Relaxed structures from a DFT study of these cases:
- a Ge dangling bond (backed by two Si and one Ge) with added H near the interface of SiO2 on relaxed Si0.5Ge0.5(001)
- a Ge dangling bond (backed by two Si and one Ge) near the interface of SiO2 on relaxed Si0.5Ge0.5(001)

They can include metastable forms and reference structures, such as a clean host or a free molecule. Learned potentials proposed many of the starting structures, and made any amorphous part.

A periodic cell (Ge47H5O72Si89, net moment 1 μB), relaxed in r2SCAN:
213
Lattice="11.1006 0 0 0 11.1006 0 0.0499 0.6202 30.3851" pbc="T T T"
O 10.452 5.544 0.123
O 10.964 0.375 0.323
O 5.378 9.196 0.41
O 3.541 10.973 0.447
Ge 6.648 1.171 0.521
Ge 1.691 7.334 0.479
Si 4.705 4.791 0.701
Si 6.625 6.31 0.734
Si 0.972 1.486 0.799
Si 9.938 10.289 0.808
Si 9.532 4.456 0.903
Si 5.862 8.313 1.71
Si 2.719 0.336 1.824
Ge 5.635 2.941 1.917
Si 2.862 5.752 1.872
Ge 0.115 8.579 1.925
Si 8.242 0.177 2.043
Ge 10.987 3.048 2.11
Si 8.202 5.657 2.318
Ge 4.24 7.195 3.224
Ge 4.136 1.601 3.295
Si 1.476 4.393 3.304
Ge 9.739 7.184 3.342
Si 6.989 9.759 3.299
Si 1.542 9.908 3.299
Ge 9.607 1.581 3.456
Si 6.943 4.176 3.547
Ge 0.049 0.137 4.695
Ge 5.541 0.094 4.652
Si 2.804 3.003 4.717
Ge 0.05 5.729 4.705
Ge 5.515 5.688 4.729
Si 2.869 8.544 4.696
Si 8.383 8.539 4.756
Si 8.334 2.926 4.921
Ge 1.444 1.574 6.097
Si 9.757 4.35 6.132
Ge 1.467 7.14 6.088
Ge 6.998 7.093 6.084
Si 4.173 9.889 6.12
Si 9.742 9.892 6.128
Ge 6.943 1.48 6.174
Si 4.13 4.354 6.154
Si 2.809 0.157 7.494
Ge 0.043 2.971 7.518
Ge 5.571 2.985 7.538
Si 2.757 5.701 7.509
Si 8.383 5.715 7.462
Ge 0.061 8.544 7.514
Ge 5.588 8.521 7.492
Si 8.353 11.201 7.522
Ge 9.729 1.514 8.884
Ge 4.151 1.565 8.918
Si 1.43 4.333 8.913
Ge 4.125 7.123 8.867
Ge 9.715 7.116 8.881
Si 1.464 9.902 8.912
Si 6.988 9.866 8.907
Si 7.122 4.438 9.017
H 7.992 5.299 10.044
Si 8.4 2.886 10.301
Si 2.784 2.972 10.292
Ge 5.485 5.713 10.292
Ge 11.089 5.66 10.286
Si 2.797 8.514 10.291
Si 8.318 8.498 10.276
Ge 0.038 11.232 10.31
Ge 5.578 11.236 10.295
Si 9.679 9.858 11.643
Ge 1.445 1.583 11.711
Ge 6.999 1.553 11.705
Si 4.125 4.322 11.687
Si 9.704 4.277 11.694
Ge 1.427 7.063 11.664
Ge 6.934 7.106 11.678
Si 4.169 9.87 11.671
Si 8.302 5.654 13.018
Ge 11.067 8.469 12.996
Si 2.843 11.255 13.039
Ge 0.042 2.999 13.134
Ge 5.601 3.039 13.065
Si 2.761 5.639 13.094
Ge 5.537 8.513 13.101
Si 8.371 11.224 13.071
Si 1.387 9.874 14.275
Ge 4.256 1.573 14.433
Ge 9.697 6.987 14.408
Si 7.023 9.841 14.436
Ge 9.706 1.568 14.481
Si 6.937 4.441 14.517
Ge 4.07 7.084 14.472
Si 1.454 4.311 14.589
Si 2.62 8.511 15.732
Si 8.319 3.027 15.809
Si 8.383 8.448 15.775
Ge 0.078 11.206 15.781
Ge 5.709 11.238 15.829
Si 2.828 2.858 15.912
Ge 0.043 5.735 15.971
Ge 5.51 5.831 15.966
Ge 3.743 10.243 16.873
Si 2.005 0.837 16.984
Si 10.186 9.396 16.959
Si 0.83 7.749 17.095
Si 7.131 1.56 17.166
Ge 9.811 4.152 17.335
Si 4.222 4.257 17.259
Si 6.949 7.309 17.275
H 10.804 3.083 17.814
O 8.366 0.916 18.073
O 7.623 6.189 18.238
O 6.375 8.456 18.317
H 3.93 9.858 18.334
Si 5.494 2.629 18.426
O 3.271 5.073 18.373
O 9.787 9.826 18.506
O 1.823 0.732 18.647
O 1.054 7.651 18.745
O 4.323 1.546 18.831
Si 8.795 5.456 19.071
Si 8.906 10.992 19.201
O 0.866 5.186 19.534
Si 2.883 1.544 19.567
O 2.217 2.997 19.624
Si 2.35 4.578 19.617
O 9.826 6.605 19.598
O 6.168 3.099 19.826
Si 0.325 6.686 19.821
Si 6.545 9.089 19.801
O 7.58 10.325 19.856
O 9.843 0.663 20.294
O 5.099 9.613 20.344
O 8.106 4.771 20.378
Si 6.667 4.209 20.871
O 5.544 5.373 20.911
O 7.061 7.963 20.867
O 2.958 4.994 21.047
O 3.148 1.023 21.059
O 3.873 7.412 21.096
O 0.664 7.142 21.329
Si 4.173 5.896 21.571
Si 4.304 8.896 21.571
Si 10.397 11.391 21.778
O 3.008 9.722 22.038
O 9.901 9.872 21.994
O 0.897 11.4 22.047
Si 2.496 11.251 22.24
O 6.821 3.478 22.291
Si 6.827 7.945 22.474
O 5.405 8.695 22.768
O 9.721 1.264 22.864
Si 0.525 6.893 22.915
O 6.834 6.434 23.03
O 4.184 5.787 23.185
O 10.999 5.448 23.268
O 7.991 8.681 23.272
Si 9.527 9.099 23.351
O 1.949 7.058 23.645
O 10.598 7.937 23.566
O 3.039 0.641 23.683
Si 6.496 3.053 23.81
O 5.089 2.281 23.926
Si 9.21 1.966 24.221
O 9.707 3.476 24.178
O 7.6 1.977 24.29
Si 3.195 6.325 24.353
Si 10.073 4.985 24.512
Si 7.138 5.917 24.541
O 9.587 10.032 24.631
Si 3.991 1.419 24.739
O 6.534 4.418 24.701
O 8.74 5.877 24.699
O 2.736 5.062 25.234
O 3.936 7.401 25.297
O 3.067 2.475 25.529
O 9.771 1.277 25.576
O 6.512 6.979 25.599
O 4.68 11.534 25.84
O 10.884 5.074 25.899
Si 10.138 10.836 25.876
O 0.644 10.663 26.017
Si 3.143 3.9 26.267
Si 5.175 7.576 26.322
O 5.245 9.134 26.765
O 4.59 4.17 26.93
Si 4.49 10.533 27.114
O 9.457 10.241 27.221
O 2.898 10.296 27.307
Si 1.428 10.918 27.416
O 2.135 3.879 27.503
Si 10.61 5.038 27.483
O 1.364 1.393 27.708
O 4.95 6.686 27.656
O 9.105 5.552 27.812
O 10.798 3.525 28.074
Si 5.149 5.135 28.097
O 0.57 6.058 28.176
Si 1.174 2.873 28.294
O 6.7 4.706 28.25
O 5.011 11.148 28.538
Si 10.145 9.698 28.581
O 0.609 10.161 28.59
O 10.191 8.102 28.751
Si 7.973 5.394 28.953
Si 0.165 7.051 29.393
O 4.405 4.964 29.526
O 7.446 6.795 29.628
H 7.416 2.308 29.668
O 1.588 2.856 29.848
O 9.321 10.331 29.813
O 8.585 4.442 30.134
Si 5.055 11.271 30.178
H 2.773 8.954 30.345

A periodic cell (Ge47H5O72Si89, charge -1), relaxed in r2SCAN:
213
Lattice="11.1006 0 0 0 11.1006 0 0.0499 0.6202 30.3851" pbc="T T T"
O 10.448 5.533 0.108
O 10.963 0.363 0.319
O 5.379 9.184 0.399
O 3.538 10.963 0.438
Ge 6.649 1.161 0.528
Ge 1.694 7.327 0.49
Si 4.709 4.781 0.705
Si 6.626 6.303 0.736
Si 0.971 1.473 0.798
Si 9.938 10.278 0.817
Si 9.53 4.446 0.897
Si 5.861 8.305 1.707
Si 2.719 0.324 1.822
Ge 5.636 2.932 1.924
Si 2.864 5.741 1.88
Ge 0.114 8.569 1.935
Si 8.242 0.165 2.052
Ge 10.982 3.04 2.099
Si 8.208 5.647 2.314
Ge 4.248 7.186 3.227
Ge 4.133 1.586 3.294
Si 1.462 4.383 3.303
Si 6.986 9.74 3.3
Si 1.546 9.901 3.302
Ge 9.741 7.17 3.353
Ge 9.608 1.578 3.457
Si 6.952 4.168 3.549
Ge 5.544 11.179 4.649
Ge 0.05 0.134 4.692
Si 2.788 2.993 4.703
Ge 0.047 5.716 4.725
Ge 5.528 5.681 4.734
Si 2.872 8.533 4.698
Si 8.378 8.52 4.764
Si 8.338 2.919 4.93
Ge 1.44 1.567 6.102
Si 4.12 4.337 6.122
Ge 1.473 7.135 6.095
Ge 7.009 7.073 6.115
Si 4.173 9.879 6.123
Si 9.738 9.89 6.115
Ge 6.936 1.464 6.161
Si 9.745 4.349 6.163
Ge 0.047 2.968 7.532
Ge 5.55 2.972 7.497
Si 2.786 5.697 7.502
Si 8.365 5.687 7.532
Ge 0.045 8.54 7.502
Ge 5.594 8.518 7.501
Si 2.804 11.243 7.498
Si 8.356 11.198 7.518
Ge 9.728 1.507 8.893
Ge 4.154 1.55 8.903
Si 1.478 4.32 8.903
Si 6.998 4.303 8.896
Ge 4.162 7.098 8.887
Ge 9.734 7.112 8.894
Si 1.456 9.887 8.909
Si 7.001 9.861 8.914
Si 8.331 2.887 10.236
Ge 0.075 5.687 10.249
Si 2.81 2.96 10.293
Ge 5.574 5.679 10.276
Si 2.813 8.511 10.286
Si 8.339 8.5 10.285
Ge 0.06 11.243 10.318
Ge 5.585 11.238 10.29
H 8.504 5.501 10.527
Si 9.448 4.546 11.441
Si 9.686 9.874 11.644
Ge 1.426 1.631 11.731
Ge 7.006 1.554 11.702
Si 4.151 4.338 11.67
Ge 1.46 7.07 11.675
Ge 6.956 7.113 11.689
Si 4.158 9.892 11.665
Ge 11.037 3.138 12.989
Ge 11.067 8.468 12.992
Si 2.828 11.274 13.024
Ge 5.606 3.046 13.063
Si 2.775 5.632 13.098
Si 8.263 5.694 13.099
Ge 5.525 8.529 13.077
Si 8.384 11.243 13.076
Si 1.384 9.883 14.266
Ge 4.251 1.58 14.424
Ge 9.744 1.625 14.429
Ge 9.706 7.002 14.438
Si 7.024 9.849 14.419
Si 1.428 4.283 14.543
Ge 4.072 7.095 14.465
Si 6.918 4.441 14.555
Si 2.616 8.519 15.724
Si 8.328 3.022 15.802
Si 8.383 8.472 15.782
Ge 0.07 11.229 15.76
Ge 5.709 11.243 15.816
Si 2.816 2.871 15.896
Ge 0.07 5.733 15.965
Ge 5.492 5.844 15.98
Ge 3.741 10.252 16.863
Si 2.002 0.844 16.967
Si 10.192 9.415 16.957
Si 0.827 7.755 17.092
Si 7.131 1.565 17.154
Ge 9.814 4.162 17.322
Si 4.206 4.263 17.254
Si 6.948 7.318 17.27
H 10.797 3.096 17.831
O 8.348 0.925 18.094
O 7.622 6.207 18.247
O 6.371 8.463 18.321
H 3.925 9.869 18.327
Si 5.492 2.641 18.407
O 3.258 5.055 18.393
O 9.805 9.849 18.511
O 1.818 0.741 18.636
O 1.056 7.651 18.747
O 4.318 1.565 18.829
Si 8.798 5.46 19.06
Si 8.907 10.999 19.203
Si 2.879 1.542 19.559
Si 2.339 4.569 19.635
O 0.858 5.185 19.562
O 9.823 6.611 19.608
O 2.2 2.989 19.669
O 6.167 3.099 19.817
Si 0.322 6.691 19.82
Si 6.549 9.09 19.801
O 7.594 10.315 19.873
O 9.839 0.671 20.306
O 8.107 4.774 20.373
O 5.107 9.617 20.357
Si 6.671 4.206 20.858
O 5.543 5.367 20.917
O 7.058 7.956 20.867
O 3.156 0.998 21.045
O 2.952 4.993 21.064
O 3.879 7.409 21.096
O 0.658 7.156 21.331
Si 4.173 5.893 21.572
Si 4.31 8.892 21.573
Si 10.402 11.393 21.78
O 9.902 9.876 22.004
O 0.902 11.393 22.048
O 3.011 9.71 22.051
Si 2.502 11.243 22.233
O 6.829 3.473 22.282
Si 6.828 7.937 22.471
O 5.407 8.685 22.775
O 9.741 1.268 22.877
Si 0.52 6.898 22.913
O 6.839 6.427 23.029
O 4.189 5.793 23.189
O 10.987 5.454 23.265
O 7.993 8.671 23.271
Si 9.525 9.099 23.356
O 1.944 7.051 23.646
O 10.602 7.943 23.579
O 3.043 0.64 23.676
Si 6.503 3.048 23.798
O 5.096 2.274 23.918
Si 9.217 1.966 24.228
O 9.71 3.478 24.194
O 7.606 1.974 24.285
Si 3.192 6.322 24.352
Si 10.073 4.99 24.515
Si 7.136 5.911 24.539
O 9.567 10.031 24.639
Si 3.998 1.415 24.731
O 6.536 4.409 24.695
O 8.737 5.876 24.708
O 2.736 5.055 25.23
O 3.925 7.398 25.303
O 3.076 2.472 25.524
O 9.769 1.275 25.585
O 6.502 6.971 25.597
O 4.686 11.529 25.833
O 10.891 5.086 25.897
Si 10.132 10.831 25.88
O 0.638 10.65 26.011
Si 3.147 3.896 26.264
Si 5.169 7.571 26.323
O 5.243 9.131 26.761
O 4.594 4.172 26.925
Si 4.491 10.532 27.111
O 9.457 10.238 27.228
O 2.898 10.297 27.294
Si 1.426 10.914 27.407
O 2.14 3.871 27.5
Si 10.616 5.043 27.482
O 1.356 1.392 27.685
O 4.945 6.684 27.658
O 9.111 5.556 27.808
O 10.801 3.526 28.064
Si 5.153 5.133 28.097
O 6.706 4.709 28.233
O 0.58 6.058 28.173
Si 1.173 2.867 28.289
O 5.011 11.145 28.533
Si 10.149 9.694 28.587
O 0.612 10.163 28.586
O 10.203 8.098 28.744
Si 7.976 5.394 28.949
Si 0.175 7.047 29.397
O 4.414 4.952 29.524
O 7.445 6.791 29.624
H 7.416 2.29 29.669
O 1.587 2.837 29.84
O 9.324 10.32 29.817
O 8.583 4.434 30.122
Si 5.056 11.263 30.179
H 2.77 8.945 30.344

A periodic cell (Ge47H5O72Si89, charge -1), relaxed in r2SCAN:
213
Lattice="11.1006 0 0 0 11.1006 0 0.0499 0.6202 30.3851" pbc="T T T"
O 10.445 5.511 0.112
O 10.97 0.343 0.321
O 5.376 9.166 0.397
O 3.54 10.951 0.433
Ge 6.658 1.143 0.524
Ge 1.695 7.308 0.495
Si 4.707 4.766 0.708
Si 6.624 6.285 0.74
Si 0.972 1.457 0.805
Si 9.942 10.261 0.82
Si 9.529 4.417 0.895
Si 5.857 8.289 1.708
Si 2.726 0.308 1.822
Ge 5.644 2.915 1.916
Si 2.863 5.723 1.884
Ge 0.112 8.546 1.936
Si 8.244 0.145 2.051
Ge 10.982 3.017 2.111
Si 8.202 5.612 2.311
Ge 4.245 7.169 3.235
Ge 4.152 1.566 3.287
Si 1.469 4.362 3.31
Ge 9.742 7.125 3.34
Si 6.991 9.719 3.296
Si 1.549 9.878 3.297
Ge 9.605 1.552 3.467
Si 6.944 4.148 3.56
Ge 5.549 11.154 4.645
Ge 0.055 0.104 4.685
Si 2.816 2.98 4.692
Ge 0.045 5.688 4.729
Ge 5.52 5.662 4.747
Si 2.868 8.517 4.701
Si 8.383 8.478 4.736
Si 8.329 2.899 4.933
Ge 1.467 1.548 6.066
Si 4.11 4.327 6.148
Ge 1.471 7.107 6.098
Ge 7.001 7.068 6.112
Si 9.739 9.836 6.086
Si 4.17 9.868 6.12
Ge 6.934 1.44 6.164
Si 9.731 4.326 6.168
Si 8.341 11.109 7.447
Ge 0.093 2.958 7.473
Ge 5.559 2.958 7.502
Si 2.762 5.678 7.514
Si 8.355 5.68 7.52
Ge 0.051 8.518 7.505
Ge 5.58 8.514 7.494
Si 2.808 11.235 7.487
Ge 9.936 1.259 8.673
Ge 4.14 1.556 8.904
Si 1.426 4.323 8.919
Si 6.936 4.375 8.892
Ge 4.129 7.111 8.884
Ge 9.7 7.107 8.901
Si 1.481 9.862 8.898
Si 6.984 9.859 8.906
H 9.012 2.269 9.629
Si 2.796 2.988 10.285
Ge 5.532 5.707 10.266
Ge 11.103 5.678 10.286
Si 2.816 8.517 10.277
Si 8.323 8.518 10.278
Ge 0.101 11.169 10.315
Ge 5.595 11.255 10.278
Si 8.097 3.273 10.536
Si 9.675 9.875 11.641
Ge 1.451 1.596 11.693
Ge 6.949 1.588 11.746
Si 4.141 4.349 11.672
Ge 1.436 7.086 11.663
Ge 6.956 7.106 11.673
Si 4.175 9.896 11.655
Si 9.703 4.395 11.757
Ge 11.062 8.49 12.992
Si 2.844 11.27 13.023
Si 8.374 11.255 13.048
Ge 0.04 3.021 13.108
Ge 5.573 3.069 13.089
Si 2.766 5.655 13.08
Si 8.306 5.711 13.069
Ge 5.542 8.531 13.074
Si 1.385 9.898 14.259
Ge 4.221 1.608 14.445
Ge 9.685 7.054 14.447
Si 7.017 9.876 14.414
Ge 9.703 1.597 14.466
Si 6.93 4.467 14.527
Ge 4.069 7.11 14.46
Si 1.442 4.341 14.577
Si 2.613 8.538 15.721
Si 8.314 3.051 15.806
Si 8.371 8.52 15.794
Ge 0.078 11.232 15.763
Ge 5.696 11.264 15.811
Si 2.791 2.89 15.921
Ge 0.041 5.77 15.967
Ge 5.502 5.858 15.966
Ge 3.733 10.27 16.867
Si 1.993 0.862 16.984
Si 10.188 9.435 16.967
Si 0.825 7.778 17.093
Si 7.123 1.576 17.152
Ge 9.81 4.18 17.322
Si 4.21 4.278 17.251
Si 6.941 7.343 17.266
H 10.8 3.116 17.82
O 8.347 0.941 18.087
O 7.628 6.235 18.238
O 6.351 8.476 18.323
H 3.92 9.879 18.328
Si 5.485 2.648 18.406
O 3.277 5.081 18.396
O 9.811 9.873 18.521
O 1.81 0.751 18.652
O 1.054 7.667 18.748
O 4.315 1.569 18.827
Si 8.792 5.479 19.058
Si 8.9 11.018 19.205
O 0.863 5.197 19.54
Si 2.879 1.555 19.566
Si 2.346 4.587 19.628
O 9.824 6.619 19.61
O 2.212 3.007 19.66
O 6.159 3.11 19.815
Si 0.324 6.699 19.817
Si 6.538 9.105 19.8
O 7.584 10.33 19.864
O 9.824 0.692 20.314
O 8.096 4.79 20.365
O 5.098 9.634 20.36
Si 6.664 4.216 20.858
O 5.536 5.375 20.92
O 7.05 7.972 20.865
O 3.157 1.017 21.053
O 2.944 5.011 21.064
O 3.876 7.422 21.099
O 0.665 7.15 21.33
Si 4.167 5.904 21.576
Si 4.303 8.905 21.576
Si 10.397 11.403 21.782
O 3.002 9.722 22.047
O 9.908 9.882 21.999
O 0.899 11.413 22.042
Si 2.497 11.256 22.235
O 6.827 3.478 22.278
Si 6.822 7.951 22.47
O 5.402 8.698 22.777
O 9.734 1.267 22.886
Si 0.518 6.892 22.912
O 6.837 6.439 23.026
O 4.183 5.8 23.192
O 10.987 5.447 23.263
O 7.989 8.688 23.264
Si 9.525 9.103 23.349
O 10.59 7.936 23.565
O 3.039 0.644 23.68
O 1.938 7.053 23.653
Si 6.497 3.053 23.795
O 5.091 2.278 23.914
Si 9.21 1.965 24.238
O 9.71 3.474 24.205
O 7.599 1.98 24.286
Si 3.186 6.322 24.359
Si 10.072 4.989 24.516
Si 7.134 5.916 24.534
O 9.577 10.029 24.635
Si 3.997 1.417 24.734
O 6.53 4.417 24.688
O 8.735 5.875 24.7
O 2.728 5.052 25.231
O 3.921 7.394 25.311
O 3.075 2.472 25.527
O 9.754 1.268 25.595
O 6.502 6.975 25.593
O 4.688 11.531 25.832
O 10.891 5.091 25.896
Si 10.131 10.825 25.883
O 0.638 10.656 26.01
Si 3.145 3.896 26.268
Si 5.17 7.57 26.326
O 5.246 9.131 26.756
O 4.593 4.177 26.92
Si 4.493 10.53 27.109
O 9.459 10.218 27.226
O 2.899 10.293 27.288
Si 1.427 10.909 27.408
O 2.144 3.865 27.508
Si 10.615 5.036 27.482
O 1.361 1.385 27.695
O 4.955 6.683 27.662
O 9.109 5.546 27.805
O 10.801 3.515 28.055
Si 5.155 5.13 28.098
O 6.706 4.697 28.231
O 0.58 6.044 28.178
Si 1.173 2.861 28.294
O 5.013 11.137 28.533
Si 10.152 9.678 28.587
O 0.615 10.148 28.581
O 10.205 8.082 28.751
Si 7.978 5.377 28.949
Si 0.174 7.03 29.405
O 4.414 4.947 29.523
O 7.446 6.771 29.628
H 7.428 2.262 29.663
O 1.578 2.834 29.847
O 9.328 10.308 29.816
O 8.59 4.408 30.111
Si 5.06 11.249 30.179
H 2.769 8.926 30.342

A periodic cell (Ge47H5O72Si89, charge -1), relaxed in r2SCAN:
213
Lattice="11.1006 0 0 0 11.1006 0 0.0499 0.6202 30.3851" pbc="T T T"
O 10.433 5.531 0.109
O 10.958 0.362 0.315
O 5.369 9.184 0.4
O 3.529 10.963 0.436
Ge 6.645 1.164 0.522
Ge 1.684 7.323 0.491
Si 4.697 4.784 0.706
Si 6.615 6.304 0.739
Si 0.963 1.473 0.801
Si 9.931 10.278 0.815
Si 9.518 4.442 0.902
Si 5.848 8.306 1.71
Si 2.712 0.323 1.823
Ge 5.631 2.933 1.918
Si 2.852 5.739 1.883
Ge 0.104 8.566 1.934
Si 8.235 0.168 2.048
Ge 10.971 3.035 2.104
Si 8.194 5.644 2.317
Ge 4.235 7.184 3.233
Ge 4.133 1.588 3.286
Si 1.449 4.382 3.305
Ge 9.729 7.168 3.35
Si 6.977 9.748 3.296
Si 1.535 9.898 3.302
Ge 9.599 1.571 3.466
Si 6.935 4.17 3.555
Ge 0.047 0.127 4.703
Si 2.788 2.991 4.69
Ge 0.023 5.706 4.726
Ge 5.517 5.687 4.747
Si 2.856 8.531 4.703
Ge 5.535 11.183 4.651
Si 8.367 8.524 4.751
Si 8.326 2.921 4.93
Ge 1.454 1.569 6.092
Si 4.099 4.337 6.127
Ge 1.454 7.122 6.097
Ge 7.013 7.085 6.114
Si 4.164 9.876 6.122
Si 9.728 9.873 6.118
Ge 6.932 1.463 6.168
Si 9.732 4.337 6.177
Ge 0.045 2.946 7.52
Ge 5.508 2.951 7.499
Si 2.756 5.689 7.519
Si 8.339 5.675 7.539
Ge 0.03 8.518 7.519
Ge 5.586 8.52 7.492
Si 2.796 11.238 7.494
Si 8.345 11.176 7.516
Ge 4.137 1.533 8.922
Ge 9.738 1.47 8.866
Si 1.417 4.33 8.921
Si 6.897 4.351 8.867
Ge 4.134 7.121 8.875
Ge 9.697 7.1 8.917
Si 1.451 9.88 8.907
Si 6.971 9.871 8.914
H 9.476 4.111 9.027
Si 8.595 3.211 10.022
Si 2.793 2.98 10.285
Ge 0.021 5.695 10.322
Ge 5.511 5.695 10.27
Si 2.824 8.539 10.287
Si 8.322 8.518 10.28
Ge 0.036 11.211 10.308
Ge 5.639 11.3 10.322
Ge 7.164 1.708 11.575
Ge 1.443 1.588 11.695
Si 4.145 4.327 11.685
Si 9.731 4.345 11.742
Ge 1.464 7.096 11.668
Ge 6.959 7.094 11.666
Si 4.204 9.907 11.65
Si 9.676 9.867 11.66
Ge 5.646 3.027 13.018
Ge 11.079 8.483 12.997
Si 2.856 11.268 13.027
Si 8.348 11.266 13.027
Ge 0.037 2.999 13.137
Si 2.779 5.648 13.089
Si 8.312 5.676 13.055
Ge 5.551 8.515 13.077
Si 1.397 9.891 14.27
Ge 4.276 1.599 14.405
Ge 9.709 7.016 14.423
Si 7.041 9.857 14.405
Ge 9.699 1.563 14.47
Si 6.926 4.443 14.511
Ge 4.084 7.096 14.465
Si 1.461 4.321 14.577
Si 2.629 8.524 15.725
Si 8.321 3.034 15.798
Si 8.389 8.477 15.779
Ge 0.085 11.221 15.776
Ge 5.715 11.246 15.8
Si 2.839 2.87 15.898
Ge 0.053 5.745 15.969
Ge 5.517 5.844 15.964
Ge 3.753 10.26 16.86
Si 2.014 0.851 16.972
Si 10.198 9.411 16.96
Si 7.133 1.562 17.148
Si 0.84 7.759 17.092
Ge 9.811 4.162 17.325
Si 4.226 4.268 17.251
Si 6.956 7.322 17.267
H 10.799 3.097 17.823
O 8.358 0.922 18.078
O 7.626 6.21 18.247
O 6.373 8.465 18.317
H 3.939 9.88 18.323
Si 5.502 2.64 18.408
O 3.277 5.068 18.385
O 9.806 9.843 18.514
O 1.831 0.742 18.64
O 1.065 7.658 18.748
O 4.331 1.566 18.838
Si 8.8 5.465 19.063
Si 8.909 11 19.197
O 0.868 5.19 19.541
Si 2.889 1.549 19.563
Si 2.351 4.579 19.622
O 9.831 6.614 19.601
O 2.215 2.998 19.651
O 6.186 3.108 19.809
Si 0.33 6.692 19.816
Si 6.548 9.095 19.796
O 7.591 10.323 19.864
O 9.839 0.675 20.3
O 8.112 4.787 20.38
O 5.105 9.622 20.35
Si 6.676 4.213 20.859
O 5.543 5.369 20.915
O 7.057 7.964 20.864
O 3.157 1.015 21.053
O 2.954 5.002 21.055
O 3.881 7.415 21.096
O 0.665 7.147 21.328
Si 4.174 5.898 21.571
Si 4.309 8.9 21.57
Si 10.4 11.397 21.776
O 3.01 9.719 22.042
O 9.905 9.879 21.997
O 0.901 11.403 22.044
Si 2.5 11.251 22.234
O 6.826 3.476 22.281
Si 6.826 7.946 22.469
O 5.407 8.697 22.771
O 9.734 1.27 22.871
Si 0.522 6.896 22.911
O 6.833 6.436 23.028
O 4.185 5.792 23.187
O 10.992 5.452 23.267
O 7.993 8.679 23.266
Si 9.527 9.102 23.35
O 1.945 7.057 23.646
O 10.598 7.942 23.567
O 3.04 0.642 23.679
Si 6.499 3.052 23.798
O 5.092 2.278 23.917
Si 9.213 1.968 24.224
O 9.706 3.479 24.188
O 7.601 1.977 24.284
Si 3.19 6.324 24.353
Si 10.071 4.99 24.515
Si 7.134 5.916 24.537
O 9.575 10.032 24.633
Si 3.994 1.42 24.734
O 6.533 4.415 24.692
O 8.735 5.879 24.699
O 2.728 5.06 25.23
O 3.928 7.4 25.299
O 3.071 2.478 25.522
O 9.766 1.276 25.581
O 6.504 6.976 25.596
O 4.682 11.535 25.835
O 10.883 5.083 25.9
Si 10.132 10.832 25.878
O 0.638 10.656 26.009
Si 3.139 3.9 26.265
Si 5.169 7.575 26.323
O 5.242 9.136 26.757
O 4.586 4.178 26.924
Si 4.489 10.535 27.112
O 9.455 10.237 27.223
O 2.895 10.297 27.292
Si 1.424 10.915 27.408
O 2.132 3.872 27.5
Si 10.606 5.039 27.485
O 1.356 1.392 27.69
O 4.944 6.689 27.657
O 9.1 5.551 27.809
O 10.793 3.521 28.063
Si 5.145 5.137 28.099
O 6.696 4.708 28.236
O 0.569 6.053 28.177
Si 1.167 2.867 28.292
O 5.007 11.146 28.534
Si 10.145 9.692 28.584
O 0.608 10.159 28.583
O 10.196 8.096 28.742
Si 7.967 5.393 28.953
Si 0.163 7.044 29.4
O 4.401 4.96 29.523
O 7.436 6.79 29.626
H 7.406 2.285 29.657
O 1.579 2.841 29.843
O 9.319 10.321 29.813
O 8.573 4.431 30.124
Si 5.049 11.264 30.181
H 2.759 8.94 30.34
